Relaxed crystal structures

Li3NbO4 (Pmn21), relaxed in PBEsol:
{"group": "Pmn2_1", "cell": {"a": 6.518, "b": 5.615, "c": 4.865}, "sites": [["Li", "4b", 0.2456, 0.339, 0.99], ["Li", "2a", 0.5, 0.8151, 0.991], ["Nb", "2a", 0, 0.8364, 0.9983], ["O", "4b", 0.2352, 0.6758, 0.8917], ["O", "2a", 0, 0.1534, 0.8926], ["O", "2a", 0.5, 0.1658, 0.8798]]}

Li3NbO4 (P-43m), relaxed in r2SCAN:
{"group": "P-43m", "cell": {"a": 4.489}, "sites": [["Nb", "1a", 0, 0, 0], ["Li", "3c", 0, 0.5, 0.5], ["O", "4e", 0.2385, 0.2385, 0.2385]]}

Li3NbO4 (Cmcm), relaxed in r2SCAN:
{"group": "Cmcm", "cell": {"a": 7.568, "b": 7.588, "c": 6.517}, "sites": [["Nb", "4c", 0, 0.1701, 0.25], ["Li", "4c", 0, 0.8019, 0.25], ["Li", "8e", 0.3286, 0, 0], ["O", "8g", 0.1868, 0.0126, 0.25], ["O", "8f", 0, 0.3066, 0.0141]]}
